Relaxed surfaces of MgSiN2 (Pna21)

Miller indices refer to the conventional cell with roughly a = 5.3 Å, b = 6.5 Å, c = 5.0 Å. A slab's termination, or an adsorbate's site, needn't be the most stable one. Unless it was free, the lattice is the bulk crystal's, which may come from another functional.

A (100) slab with C added as an adsorbate (1 C, 8 Mg, 16 N and 8 Si atoms, net moment 2 μB), relaxed in r2SCAN+rVV10 with the first 20 atoms held:
33
Lattice="4.9769 0 0 0 6.4469 0 0 0 23.363" pbc="T T F"
N 4.502 4.189 5.949
Mg 2.492 4.062 5.989
N 4.208 0.631 6.329
Si 2.589 0.76 6.529
N 1.705 5.817 6.745
Mg 4.906 2.476 6.847
Si 4.923 5.557 6.808
N 2.014 2.263 7.052
N 4.545 5.459 8.574
Mg 2.432 5.603 8.747
Si 2.495 2.447 8.782
N 4.213 2.623 8.869
N 1.72 3.835 9.414
Mg 4.915 0.802 9.506
Si 4.967 4.046 9.495
N 2.04 1.003 9.661
N 4.529 4.227 11.202
N 4.208 0.611 11.449
Si 2.479 0.822 11.368
Mg 2.426 4.025 11.357
N 1.72 5.858 12.025
Si 4.963 5.662 12.115
Mg 4.906 2.408 12.201
N 2.028 2.215 12.311
N 4.483 5.5 13.806
Si 2.459 2.514 13.971
Mg 2.404 5.589 13.965
N 4.169 2.578 14.138
N 1.644 3.855 14.534
Si 4.944 4.045 14.709
Mg 4.768 0.779 15.042
N 1.897 1.086 15.014
C 2.707 0.581 15.861

A (100) slab with C added as an adsorbate (1 C, 8 Mg, 16 N and 8 Si atoms), relaxed in r2SCAN+rVV10 with the first 20 atoms held:
33
Lattice="4.9769 0 0 0 6.4469 0 0 0 23.363" pbc="T T F"
N 4.502 4.189 5.949
Mg 2.492 4.062 5.989
N 4.208 0.631 6.329
Si 2.589 0.76 6.529
N 1.705 5.817 6.745
Mg 4.906 2.476 6.847
Si 4.923 5.557 6.808
N 2.014 2.263 7.052
N 4.545 5.459 8.574
Mg 2.432 5.603 8.747
Si 2.495 2.447 8.782
N 4.213 2.623 8.869
N 1.72 3.835 9.414
Mg 4.915 0.802 9.506
Si 4.967 4.046 9.495
N 2.04 1.003 9.661
N 4.529 4.227 11.202
N 4.208 0.611 11.449
Si 2.479 0.822 11.368
Mg 2.426 4.025 11.357
Si 4.943 5.659 12.147
N 1.711 5.871 12.055
N 2.014 2.211 12.315
Mg 4.912 2.414 12.258
Si 2.543 2.748 13.843
N 4.45 5.487 13.812
Mg 2.368 5.569 14.013
N 4.161 2.544 14.184
N 1.593 3.831 14.575
Si 4.88 4.115 15.017
Mg 4.503 0.707 15.105
N 2.623 0.484 15.854
C 1.471 0.645 15.925

A (100) slab (8 Mg, 16 N and 8 Si atoms), relaxed in r2SCAN+rVV10 with the first 20 atoms held:
32
Lattice="4.9769 0 0 0 6.4469 0 0 0 23.363" pbc="T T F"
N 4.502 4.189 5.949
Mg 2.492 4.062 5.989
N 4.208 0.631 6.329
Si 2.589 0.76 6.529
N 1.705 5.817 6.745
Mg 4.906 2.476 6.847
Si 4.923 5.557 6.808
N 2.014 2.263 7.052
N 4.545 5.459 8.574
Mg 2.432 5.603 8.747
Si 2.495 2.447 8.782
N 4.213 2.623 8.869
N 1.72 3.835 9.414
Mg 4.915 0.802 9.506
Si 4.967 4.046 9.495
N 2.04 1.003 9.661
N 4.529 4.227 11.202
N 4.208 0.611 11.449
Si 2.479 0.822 11.368
Mg 2.426 4.025 11.357
N 1.724 5.846 11.994
Mg 4.92 2.379 12.116
Si 0.007 5.67 12.081
N 2.056 2.236 12.288
N 4.501 5.487 13.811
Mg 2.418 5.7 14.016
Si 2.434 2.334 14.054
N 4.192 2.594 14.118
Si 0.099 3.984 14.333
N 1.719 3.855 14.533
Mg 0.002 0.839 14.874
N 2.013 0.967 14.913

A (100) slab (8 Mg, 16 N and 8 Si atoms), relaxed in HSE06+D4 with the first 20 atoms held:
32
Lattice="4.9769 0 0 0 6.4469 0 0 0 23.363" pbc="T T F"
N 4.502 4.189 5.949
Mg 2.492 4.062 5.989
N 4.208 0.631 6.329
Si 2.589 0.76 6.529
N 1.705 5.817 6.745
Mg 4.906 2.476 6.847
Si 4.923 5.557 6.808
N 2.014 2.263 7.052
N 4.545 5.459 8.574
Mg 2.432 5.603 8.747
Si 2.495 2.447 8.782
N 4.213 2.623 8.869
N 1.72 3.835 9.414
Mg 4.915 0.802 9.506
Si 4.967 4.046 9.495
N 2.04 1.003 9.661
N 4.529 4.227 11.202
N 4.208 0.611 11.449
Si 2.479 0.822 11.368
Mg 2.426 4.025 11.357
N 1.724 5.847 11.987
Mg 4.929 2.377 12.084
Si 0.008 5.671 12.069
N 2.053 2.238 12.269
N 4.505 5.486 13.797
Si 2.44 2.339 14.022
Mg 2.431 5.699 14.032
N 4.197 2.598 14.079
Si 0.107 3.98 14.29
N 1.72 3.854 14.501
Mg 0.024 0.855 14.82
N 2.021 0.978 14.884

A (100) slab with C added as an adsorbate (1 C, 8 Mg, 16 N and 8 Si atoms, net moment 2 μB), relaxed in HSE06+D4 with the first 20 atoms held:
33
Lattice="4.9769 0 0 0 6.4469 0 0 0 23.363" pbc="T T F"
N 4.502 4.189 5.949
Mg 2.492 4.062 5.989
N 4.208 0.631 6.329
Si 2.589 0.76 6.529
N 1.705 5.817 6.745
Mg 4.906 2.476 6.847
Si 4.923 5.557 6.808
N 2.014 2.263 7.052
N 4.545 5.459 8.574
Mg 2.432 5.603 8.747
Si 2.495 2.447 8.782
N 4.213 2.623 8.869
N 1.72 3.835 9.414
Mg 4.915 0.802 9.506
Si 4.967 4.046 9.495
N 2.04 1.003 9.661
N 4.529 4.227 11.202
N 4.208 0.611 11.449
Si 2.479 0.822 11.368
Mg 2.426 4.025 11.357
N 1.719 5.859 12.014
Si 4.964 5.662 12.104
Mg 4.91 2.409 12.179
N 2.026 2.216 12.292
N 4.483 5.5 13.788
Si 2.459 2.518 13.944
Mg 2.413 5.581 13.941
N 4.166 2.584 14.106
N 1.64 3.857 14.495
Si 4.945 4.045 14.677
Mg 4.77 0.785 14.994
N 1.896 1.091 14.983
C 2.713 0.588 15.814
